Relaxed structures: amorphous Ga2Ge2O7 on GaN

The learned potential PET-MAD made the insulator by melting and quenching. DFT then relaxed each cell, the stacks only partly.

A periodic stack with two interfaces, and hydrogen caps where the channel is cut (Ga142Ge22H18N120O86), relaxed in r2SCAN:
388
Lattice="9.5674 5.5237 0 -9.5674 5.5237 0 0 0 46.2545" pbc="T T T"
Ga 6.394 5.556 0.015
Ga -1.629 2.744 0.052
Ga 1.609 2.72 0.06
Ga -1.601 8.299 0.076
Ga 0.008 5.48 0.17
N -0.012 1.831 0.622
N 3.199 1.847 0.632
N -4.771 4.667 0.604
N 4.78 4.658 0.629
N 3.23 7.386 0.599
N 1.594 10.101 0.598
N -3.202 1.874 0.679
N -1.608 4.595 0.675
N 1.62 4.563 0.683
N 7.984 4.617 0.655
N 0.009 7.335 0.665
N -3.205 7.384 0.664
Ga -3.196 1.848 2.6
Ga -0.005 1.834 2.587
Ga -4.782 4.612 2.562
Ga -1.604 4.601 2.618
Ga 1.609 4.595 2.626
Ga 4.786 4.615 2.579
Ga 7.978 4.611 2.592
Ga -6.37 7.362 2.586
Ga -3.194 7.364 2.597
Ga 0.006 7.369 2.609
Ga 3.202 7.372 2.561
Ga 1.596 10.122 2.558
N 0 0 3.237
N -4.784 2.762 3.237
N -1.595 2.762 3.237
N 1.595 2.762 3.237
N 4.784 2.762 3.237
N -6.378 5.524 3.237
N -3.189 5.524 3.237
N 0 5.524 3.237
N 3.189 5.524 3.237
N 6.378 5.524 3.237
N -1.595 8.286 3.237
N 1.595 8.286 3.237
Ga 0 0 5.194
Ga -4.784 2.762 5.194
Ga -1.595 2.762 5.194
Ga 1.595 2.762 5.194
Ga 4.784 2.762 5.194
Ga -6.378 5.524 5.194
Ga -3.189 5.524 5.194
Ga 0 5.524 5.194
Ga 3.189 5.524 5.194
Ga 6.378 5.524 5.194
Ga -1.595 8.286 5.194
Ga 1.595 8.286 5.194
N -3.189 1.841 5.835
N 0 1.841 5.835
N 3.189 1.841 5.835
N -7.973 4.603 5.835
N -4.784 4.603 5.835
N -1.595 4.603 5.835
N 1.595 4.603 5.835
N 4.784 4.603 5.835
N 7.973 4.603 5.835
N -3.189 7.365 5.835
N 0 7.365 5.835
N 3.189 7.365 5.835
Ga -3.189 1.841 7.792
Ga 0 1.841 7.792
Ga 3.189 1.841 7.792
Ga -7.973 4.603 7.792
Ga -4.784 4.603 7.792
Ga -1.595 4.603 7.792
Ga 1.595 4.603 7.792
Ga 4.784 4.603 7.792
Ga 7.973 4.603 7.792
Ga -3.189 7.365 7.792
Ga 0 7.365 7.792
Ga 3.189 7.365 7.792
N 0 0 8.432
N -4.784 2.762 8.432
N -1.595 2.762 8.432
N 1.595 2.762 8.432
N 4.784 2.762 8.432
N -6.378 5.524 8.432
N -3.189 5.524 8.432
N 0 5.524 8.432
N 3.189 5.524 8.432
N 6.378 5.524 8.432
N -1.595 8.286 8.432
N 1.595 8.286 8.432
Ga 0 0 10.389
Ga -4.784 2.762 10.389
Ga -1.595 2.762 10.389
Ga 1.595 2.762 10.389
Ga 4.784 2.762 10.389
Ga -6.378 5.524 10.389
Ga -3.189 5.524 10.389
Ga 0 5.524 10.389
Ga 3.189 5.524 10.389
Ga 6.378 5.524 10.389
Ga -1.595 8.286 10.389
Ga 1.595 8.286 10.389
N -3.189 1.841 11.029
N 0 1.841 11.029
N 3.189 1.841 11.029
N -7.973 4.603 11.029
N -4.784 4.603 11.029
N -1.595 4.603 11.029
N 1.595 4.603 11.029
N 4.784 4.603 11.029
N 7.973 4.603 11.029
N -3.189 7.365 11.029
N 0 7.365 11.029
N 3.189 7.365 11.029
H -3.189 1.841 12.049
H 0 1.841 12.049
H 3.189 1.841 12.049
H -7.973 4.603 12.049
H -1.595 4.603 12.049
H 4.784 4.603 12.049
H -3.189 7.365 12.049
H 0 7.365 12.049
H 3.189 7.365 12.049
H -3.189 1.841 16.009
H 0 1.841 16.009
H 3.189 1.841 16.009
H -7.973 4.603 16.009
H -1.595 4.603 16.009
H 4.784 4.603 16.009
H -3.189 7.365 16.009
H 0 7.365 16.009
H 3.189 7.365 16.009
N -3.189 1.841 17.029
N 0 1.841 17.029
N 3.189 1.841 17.029
N -7.973 4.603 17.029
N -4.784 4.603 17.029
N -1.595 4.603 17.029
N 1.595 4.603 17.029
N 4.784 4.603 17.029
N 7.973 4.603 17.029
N -3.189 7.365 17.029
N 0 7.365 17.029
N 3.189 7.365 17.029
Ga 0 0 17.669
Ga -4.784 2.762 17.669
Ga -1.595 2.762 17.669
Ga 1.595 2.762 17.669
Ga 4.784 2.762 17.669
Ga -6.378 5.524 17.669
Ga -3.189 5.524 17.669
Ga 0 5.524 17.669
Ga 3.189 5.524 17.669
Ga 6.378 5.524 17.669
Ga -1.595 8.286 17.669
Ga 1.595 8.286 17.669
N 0 0 19.626
N -4.784 2.762 19.626
N -1.595 2.762 19.626
N 1.595 2.762 19.626
N 4.784 2.762 19.626
N -6.378 5.524 19.626
N -3.189 5.524 19.626
N 0 5.524 19.626
N 3.189 5.524 19.626
N 6.378 5.524 19.626
N -1.595 8.286 19.626
N 1.595 8.286 19.626
Ga -3.189 1.841 20.266
Ga 0 1.841 20.266
Ga 3.189 1.841 20.266
Ga -7.973 4.603 20.266
Ga -4.784 4.603 20.266
Ga -1.595 4.603 20.266
Ga 1.595 4.603 20.266
Ga 4.784 4.603 20.266
Ga 7.973 4.603 20.266
Ga -3.189 7.365 20.266
Ga 0 7.365 20.266
Ga 3.189 7.365 20.266
N -3.189 1.841 22.223
N 0 1.841 22.223
N 3.189 1.841 22.223
N -7.973 4.603 22.223
N -4.784 4.603 22.223
N -1.595 4.603 22.223
N 1.595 4.603 22.223
N 4.784 4.603 22.223
N 7.973 4.603 22.223
N -3.189 7.365 22.223
N 0 7.365 22.223
N 3.189 7.365 22.223
Ga 0 0 22.863
Ga -4.784 2.762 22.863
Ga -1.595 2.762 22.863
Ga 1.595 2.762 22.863
Ga 4.784 2.762 22.863
Ga -6.378 5.524 22.863
Ga -3.189 5.524 22.863
Ga 0 5.524 22.863
Ga 3.189 5.524 22.863
Ga 6.378 5.524 22.863
Ga -1.595 8.286 22.863
Ga 1.595 8.286 22.863
N 0 0 24.82
N -4.784 2.762 24.82
N -1.595 2.762 24.82
N 1.595 2.762 24.82
N 4.784 2.762 24.82
N -6.378 5.524 24.82
N -3.189 5.524 24.82
N 0 5.524 24.82
N 3.189 5.524 24.82
N 6.378 5.524 24.82
N -1.595 8.286 24.82
N 1.595 8.286 24.82
Ga 0.011 1.83 25.45
Ga -3.188 1.852 25.452
Ga -7.971 4.613 25.466
Ga -4.786 4.606 25.468
Ga -1.595 4.609 25.452
Ga 1.584 4.597 25.493
Ga 4.78 4.593 25.48
Ga 7.972 4.623 25.454
Ga -6.37 7.361 25.488
Ga -3.197 7.356 25.52
Ga 0.011 7.355 25.452
Ga 3.182 7.361 25.456
N 0.034 1.791 27.37
N -3.191 1.887 27.405
N -7.98 4.624 27.407
N -4.798 4.592 27.411
N -1.593 4.602 27.373
N 4.764 4.579 27.438
N 7.936 4.669 27.405
N -6.348 7.346 27.436
N 0.018 7.342 27.39
N 3.162 7.347 27.394
N 1.55 4.567 27.483
N -3.182 7.338 27.555
Ga -1.543 2.757 27.97
Ga 6.327 5.568 28.022
Ga -1.557 8.345 27.968
Ga 1.578 8.303 28.032
Ga 4.758 8.285 28.007
Ga 1.6 2.703 28.079
Ga -3.183 5.422 28.133
Ga -6.375 5.511 28.094
Ga -0.047 5.518 28.087
Ga 3.151 5.499 28.052
Ga -0.002 11.04 28.085
Ga 4.762 2.755 28.191
O -0.918 2.863 29.683
O -0.98 8.654 29.683
O 5.913 5.977 29.791
O 1.617 8.713 29.845
O 1.736 2.281 29.887
O -3.122 4.705 29.865
O 3.029 5.533 29.895
O 4.287 8.161 29.852
O -0.006 0.036 29.999
O 4.49 2.753 30.044
O -6.133 5.382 29.961
O -0.434 5.644 29.961
Ga -1.127 7.147 30.723
Ge -6.426 3.751 30.847
Ga -1.448 4.204 30.812
Ge 4.092 6.585 30.753
Ga 0.086 1.75 30.994
Ge 0.253 9.558 30.997
Ge 3.049 1.898 31.093
O -2.866 7.011 31.082
Ga -3.943 5.474 31.414
Ge 6.745 5.987 31.398
O 6.975 4.27 31.629
Ga -3.941 8.381 31.689
O -1.651 1.634 31.768
O 2.862 7.508 31.831
O 0.156 3.652 31.879
O 1.837 9.848 31.889
O -5.028 4.04 32.041
O -0.378 8.152 32.027
O 3.141 3.544 32.059
O 5.162 6.367 32.115
O -5.149 6.809 32.088
O 1.593 1.378 32.169
Ge 1.653 4.283 32.357
O -2.389 4.674 32.391
O -0.318 10.535 32.753
O 1.566 5.659 33.333
Ga -1.493 9.159 33.317
Ga -8.125 5.399 33.356
Ge 2.218 7.306 33.525
O -3.368 8.547 33.55
Ga -4.494 3.327 33.657
O 0.999 8.326 34.115
Ge -2.108 5.035 34.164
O -1.431 6.615 34.227
O -3.361 2.039 34.299
O -3.93 4.939 34.499
O 4.488 4.997 34.481
O 3.703 7.668 34.452
O -6.894 5.086 34.581
O -5.756 7.711 34.845
Ge 5.031 3.373 34.866
O -1.13 3.841 34.919
Ge 5.04 6.537 35.111
O -1.153 9.213 35.181
Ga -5.498 5.963 35.285
Ga -0.155 7.412 35.34
O 1.306 6.506 35.915
O -3.749 8.867 36.427
Ga -1.119 3.5 36.723
Ge -2.045 9.002 36.71
O 5.433 6.49 36.761
O -1.288 7.43 37.01
O -5.154 5.725 37.053
O -1.184 1.779 37.193
O -2.401 4.768 37.264
O 3.067 5.072 37.529
Ge 1.512 5.784 37.478
O 0.082 4.655 37.608
O 7.805 4.596 37.968
Ge -3.906 5.162 38.059
Ga 4.371 6.218 38.237
Ga -1.118 6.041 38.347
O 3.295 7.713 38.426
Ge 7.948 6.286 38.523
O 0.735 6.857 38.684
O -3.011 6.29 39.15
O -4.495 3.987 39.231
O 6.284 6.575 39.224
O -7.185 4.993 39.396
O 2.938 2.422 39.513
O -0.328 0.525 39.674
Ge 3.266 8.928 39.665
O -1.8 3.237 39.797
O 3.953 5.304 39.962
O -0.698 5.741 40.25
O -3.952 8.596 40.229
Ga -3.458 2.58 40.294
Ga 0.583 10.105 40.252
Ge 3.916 3.566 40.356
O -0.715 8.684 40.389
Ga -6.76 6.443 40.532
Ga 0.519 7.175 40.614
O 1.749 8.603 40.716
Ga -3.668 6.493 40.892
Ge -1.219 4.285 41.019
O 4.311 8.051 40.97
Ga -2.367 9.084 41.062
O -5.259 5.936 41.368
Ga 3.713 6.4 41.436
O -8.099 6.011 41.837
O -2.67 4.815 41.916
O 7.54 5.08 41.922
O 1.959 6.243 41.902
O 3.239 3.474 41.97
O 0.054 3.636 42.049
O -2.748 7.543 42.126
O -2.899 2.212 42.199
O 4.873 5.619 42.644
O -0.268 6.719 42.695
Ge 6.58 6.107 42.901
Ga -3.143 3.772 43.429
Ga 3.948 4.154 43.471
Ge -1.84 6.969 43.511
Ge -7.978 6.109 43.576
Ge 1.353 6.419 43.577
Ge 0.056 3.526 43.761
O 1.395 2.507 44.311
O -9.41 5.553 44.35
O -4.472 3.141 44.415
O -1.503 3.069 44.411
O 2.832 5.401 44.379
O -2.717 5.641 44.378
O -6.506 5.72 44.37
O 1.602 7.896 44.424
O 4.879 3.037 44.463
O 0.286 5.136 44.526
O -1.575 8.309 44.533
O 6.853 5.992 44.576
Ga -4.742 2.823 46.172
Ga 4.794 2.802 46.236
Ga -6.381 5.529 46.197
Ga 3.174 5.545 46.246
Ga -3.16 5.577 46.241
Ga 1.6 8.254 46.216
Ga -0.014 11.02 46.179

A periodic stack with two interfaces, and hydrogen caps where the channel is cut (Ga142Ge22H18N120O86), relaxed in r2SCAN:
388
Lattice="9.5674 5.5237 0 -9.5674 5.5237 0 0 0 48.4661" pbc="T T T"
Ga 1.614 2.762 0.01
Ga 0.015 5.516 0.039
Ga 4.747 8.285 0.027
Ga -6.363 5.54 0.068
Ga -3.158 5.469 0.084
Ga -4.764 8.279 0.131
Ga -1.571 8.252 0.101
N 6.383 7.326 0.501
N 0.016 1.827 0.612
N 1.601 4.603 0.641
N 4.808 4.597 0.65
N -1.554 10.121 0.603
N 1.623 10.104 0.609
N -4.777 4.599 0.685
N -1.566 4.586 0.696
N -3.172 7.327 0.67
N -6.36 7.364 0.705
N 0.021 7.358 0.67
N 3.178 7.359 0.671
Ga 6.382 7.356 2.532
Ga 0.001 1.839 2.564
Ga 3.187 1.843 2.627
Ga -4.785 4.602 2.616
Ga -1.587 4.597 2.613
Ga 1.598 4.605 2.584
Ga 4.788 4.614 2.589
Ga 7.98 4.614 2.567
Ga -3.188 7.357 2.622
Ga 0.008 7.363 2.611
Ga 3.183 7.364 2.595
Ga 1.594 10.121 2.574
N 0 0 3.237
N -4.784 2.762 3.237
N -1.595 2.762 3.237
N 1.595 2.762 3.237
N 4.784 2.762 3.237
N -6.378 5.524 3.237
N -3.189 5.524 3.237
N 0 5.524 3.237
N 3.189 5.524 3.237
N 6.378 5.524 3.237
N -1.595 8.286 3.237
N 1.595 8.286 3.237
Ga 0 0 5.194
Ga -4.784 2.762 5.194
Ga -1.595 2.762 5.194
Ga 1.595 2.762 5.194
Ga 4.784 2.762 5.194
Ga -6.378 5.524 5.194
Ga -3.189 5.524 5.194
Ga 0 5.524 5.194
Ga 3.189 5.524 5.194
Ga 6.378 5.524 5.194
Ga -1.595 8.286 5.194
Ga 1.595 8.286 5.194
N -3.189 1.841 5.835
N 0 1.841 5.835
N 3.189 1.841 5.835
N -7.973 4.603 5.835
N -4.784 4.603 5.835
N -1.595 4.603 5.835
N 1.595 4.603 5.835
N 4.784 4.603 5.835
N 7.973 4.603 5.835
N -3.189 7.365 5.835
N 0 7.365 5.835
N 3.189 7.365 5.835
Ga -3.189 1.841 7.791
Ga 0 1.841 7.791
Ga 3.189 1.841 7.791
Ga -7.973 4.603 7.791
Ga -4.784 4.603 7.791
Ga -1.595 4.603 7.791
Ga 1.595 4.603 7.791
Ga 4.784 4.603 7.791
Ga 7.973 4.603 7.791
Ga -3.189 7.365 7.791
Ga 0 7.365 7.791
Ga 3.189 7.365 7.791
N 0 0 8.432
N -4.784 2.762 8.432
N -1.595 2.762 8.432
N 1.595 2.762 8.432
N 4.784 2.762 8.432
N -6.378 5.524 8.432
N -3.189 5.524 8.432
N 0 5.524 8.432
N 3.189 5.524 8.432
N 6.378 5.524 8.432
N -1.595 8.286 8.432
N 1.595 8.286 8.432
Ga 0 0 10.389
Ga -4.784 2.762 10.389
Ga -1.595 2.762 10.389
Ga 1.595 2.762 10.389
Ga 4.784 2.762 10.389
Ga -6.378 5.524 10.389
Ga -3.189 5.524 10.389
Ga 0 5.524 10.389
Ga 3.189 5.524 10.389
Ga 6.378 5.524 10.389
Ga -1.595 8.286 10.389
Ga 1.595 8.286 10.389
N -3.189 1.841 11.029
N 0 1.841 11.029
N 3.189 1.841 11.029
N -7.973 4.603 11.029
N -4.784 4.603 11.029
N -1.595 4.603 11.029
N 1.595 4.603 11.029
N 4.784 4.603 11.029
N 7.973 4.603 11.029
N -3.189 7.365 11.029
N 0 7.365 11.029
N 3.189 7.365 11.029
H -3.189 1.841 12.049
H 0 1.841 12.049
H 3.189 1.841 12.049
H -7.973 4.603 12.049
H -1.595 4.603 12.049
H 4.784 4.603 12.049
H -3.189 7.365 12.049
H 0 7.365 12.049
H 3.189 7.365 12.049
H -3.189 1.841 16.009
H 0 1.841 16.009
H 3.189 1.841 16.009
H -7.973 4.603 16.009
H -1.595 4.603 16.009
H 4.784 4.603 16.009
H -3.189 7.365 16.009
H 0 7.365 16.009
H 3.189 7.365 16.009
N -3.189 1.841 17.029
N 0 1.841 17.029
N 3.189 1.841 17.029
N -7.973 4.603 17.029
N -4.784 4.603 17.029
N -1.595 4.603 17.029
N 1.595 4.603 17.029
N 4.784 4.603 17.029
N 7.973 4.603 17.029
N -3.189 7.365 17.029
N 0 7.365 17.029
N 3.189 7.365 17.029
Ga 0 0 17.669
Ga -4.784 2.762 17.669
Ga -1.595 2.762 17.669
Ga 1.595 2.762 17.669
Ga 4.784 2.762 17.669
Ga -6.378 5.524 17.669
Ga -3.189 5.524 17.669
Ga 0 5.524 17.669
Ga 3.189 5.524 17.669
Ga 6.378 5.524 17.669
Ga -1.595 8.286 17.669
Ga 1.595 8.286 17.669
N 0 0 19.626
N -4.784 2.762 19.626
N -1.595 2.762 19.626
N 1.595 2.762 19.626
N 4.784 2.762 19.626
N -6.378 5.524 19.626
N -3.189 5.524 19.626
N 0 5.524 19.626
N 3.189 5.524 19.626
N 6.378 5.524 19.626
N -1.595 8.286 19.626
N 1.595 8.286 19.626
Ga -3.189 1.841 20.266
Ga 0 1.841 20.266
Ga 3.189 1.841 20.266
Ga -7.973 4.603 20.266
Ga -4.784 4.603 20.266
Ga -1.595 4.603 20.266
Ga 1.595 4.603 20.266
Ga 4.784 4.603 20.266
Ga 7.973 4.603 20.266
Ga -3.189 7.365 20.266
Ga 0 7.365 20.266
Ga 3.189 7.365 20.266
N -3.189 1.841 22.223
N 0 1.841 22.223
N 3.189 1.841 22.223
N -7.973 4.603 22.223
N -4.784 4.603 22.223
N -1.595 4.603 22.223
N 1.595 4.603 22.223
N 4.784 4.603 22.223
N 7.973 4.603 22.223
N -3.189 7.365 22.223
N 0 7.365 22.223
N 3.189 7.365 22.223
Ga 0 0 22.863
Ga -4.784 2.762 22.863
Ga -1.595 2.762 22.863
Ga 1.595 2.762 22.863
Ga 4.784 2.762 22.863
Ga -6.378 5.524 22.863
Ga -3.189 5.524 22.863
Ga 0 5.524 22.863
Ga 3.189 5.524 22.863
Ga 6.378 5.524 22.863
Ga -1.595 8.286 22.863
Ga 1.595 8.286 22.863
N 0 0 24.82
N -4.784 2.762 24.82
N -1.595 2.762 24.82
N 1.595 2.762 24.82
N 4.784 2.762 24.82
N -6.378 5.524 24.82
N -3.189 5.524 24.82
N 0 5.524 24.82
N 3.189 5.524 24.82
N 6.378 5.524 24.82
N -1.595 8.286 24.82
N 1.595 8.286 24.82
Ga -0.004 1.852 25.436
Ga 7.96 4.597 25.422
Ga -6.383 7.358 25.437
Ga -3.186 1.859 25.482
Ga -7.969 4.604 25.463
Ga -4.778 4.596 25.503
Ga -1.593 4.609 25.473
Ga 1.586 4.597 25.466
Ga 4.771 4.61 25.454
Ga -3.19 7.356 25.491
Ga 0.008 7.373 25.468
Ga 3.189 7.377 25.477
N 7.903 4.585 27.343
N -0.018 1.856 27.357
N -7.985 4.638 27.422
N -1.578 4.643 27.407
N 1.552 4.567 27.422
N 4.732 4.644 27.406
N -6.393 7.34 27.362
N 0.016 7.416 27.426
N 3.171 7.405 27.408
N -3.163 1.89 27.451
N -4.78 4.584 27.479
N -3.205 7.354 27.48
Ga 9.501 5.531 27.923
Ga 1.578 2.715 28.008
Ga 4.74 2.785 27.997
Ga -6.371 5.521 28.031
Ga 3.125 5.556 28.045
Ga 6.341 5.563 27.96
Ga -1.604 8.299 28.023
Ga -1.549 2.811 28.065
Ga 0.013 5.581 28.052
Ga 1.609 8.329 28.102
Ga -3.18 5.493 28.153
Ga 4.775 8.257 28.177
O 8.925 5.702 29.645
O 2.418 5.895 29.678
O 1.583 2.167 29.837
O 4.335 2.824 29.761
O 6.194 5.484 29.843
O -1.095 3.092 29.893
O -0.376 5.973 29.884
O -1.491 8.564 29.916
O 1.326 8.718 29.931
O -3.018 5.192 29.962
O -6.313 5.574 29.97
O 4.64 7.995 29.959
Ge 7.502 4.586 30.644
Ge -1.496 4.712 30.649
Ge -6.37 7.317 30.599
Ga 0.038 1.46 30.807
Ga 0.036 7.637 30.858
Ga -7.327 4.391 31.088
Ga 5.253 6.741 31.07
Ge 2.343 5.54 31.363
O 1.667 4.04 31.843
O 4.076 5.437 31.818
O -8.247 5.873 31.828
O 8.178 5.547 31.908
O 6.471 3.778 32.035
O 1.296 6.797 32.062
O -5.835 7.587 32.197
O -1.128 4.912 32.309
O -0.375 2.313 32.423
Ga 4.664 3.637 32.486
O 6.187 7.366 32.479
O -0.254 8.715 32.467
O 2.676 8.989 32.582
Ga 0.303 3.991 33.119
Ge -1.883 1.799 33.311
Ge 1.267 8.342 33.409
Ga -1.716 9.748 33.355
Ga 0.746 0.52 33.6
O 4.358 3.836 34.242
O 8.431 5.945 34.214
O 1.308 1.973 34.478
O -1.795 3.125 34.451
O 1.17 9.987 34.544
O 1.263 4.62 34.581
O 0.718 7.481 34.772
O -2.334 8.906 34.793
Ge 3.04 4.287 35.214
O 3.131 5.907 35.819
Ga 1.319 6.166 35.811
Ge 1.358 2.079 36.226
Ga -1.945 2.816 36.222
Ge 0.993 10.052 36.366
O 2.685 3.161 36.536
Ge -1.93 9.098 36.456
O 6.333 7.174 36.722
O -0.685 10.313 36.749
O -0.168 2.771 36.821
O -7.808 6.022 36.865
O -1.279 7.602 37.03
O 1.666 8.68 37.178
O -2.132 4.379 37.35
O 0.58 5.643 37.383
O 6.259 3.964 37.486
O -4.739 3.889 37.632
O -4.043 6.799 37.723
Ge -3.606 5.149 38.034
Ge 5.368 7.716 38.049
Ga -0.344 4.212 38.213
Ga -0.265 7.031 38.361
O 3.852 7.113 38.62
Ge -3.687 8.288 38.703
Ga 2.608 8.46 38.736
O -3.064 2.307 39.42
O -1.029 5.669 39.382
O 0.206 3.084 39.473
O 1.096 7.516 39.568
O 4.6 3.312 39.726
O -6.56 4.342 39.791
O -2.336 7.956 39.775
O -3.737 5.244 39.872
O 2.354 4.885 40.236
Ga -2.279 6.308 40.539
Ge -5.236 4.673 40.821
Ga 0.979 3.678 40.934
Ga 4.172 4.56 40.926
Ge 1.616 6.39 40.865
Ge -3.395 2.119 41.127
O 5.265 6.179 41.472
O -4.459 3.397 41.722
O 0.35 5.413 41.702
O -5.617 6.034 41.82
O 2.619 7.357 41.819
O -1.93 2.322 42.045
O 0.895 2.547 42.349
O -2.226 6.2 42.338
O 3.61 4.616 42.638
Ga 3.826 6.407 42.879
Ge -0.604 2.336 43.194
Ga -0.583 5.676 43.301
Ga -6.368 5.954 43.462
Ga -3.331 6.568 43.8
O -0.814 3.904 44.12
O -0.675 0.896 44.152
O -7.696 4.978 44.165
O -4.658 5.335 44.243
O 0.583 6.743 44.24
O 3.332 2.055 44.288
O 4.01 7.465 44.284
O -3.337 8.344 44.257
O -1.861 6.009 44.791
O -0.534 9.186 44.852
Ge 0.328 10.724 44.95
Ge -0.088 7.59 45.611
Ga 3.179 7.245 45.825
Ga -4.792 4.638 45.916
Ge -1.451 4.592 45.859
Ge -3.048 8.903 45.851
Ge 3.365 2.055 45.981
O 6.566 4.957 46.533
O -1.309 3.026 46.611
O -9.086 5.626 46.624
O 1.435 7.957 46.57
O 2.053 2.858 46.714
O -5.355 3.1 46.723
O -3.141 4.98 46.728
O -0.249 5.691 46.668
O 3.386 5.697 46.673
O -5.993 5.891 46.697
O -1.685 7.963 46.694
O -4.609 8.209 46.684
Ga 6.389 5.443 48.331
Ga -1.558 2.771 48.404
Ga -9.525 5.522 48.369
Ga 3.2 5.511 48.433
Ga 1.602 8.259 48.454
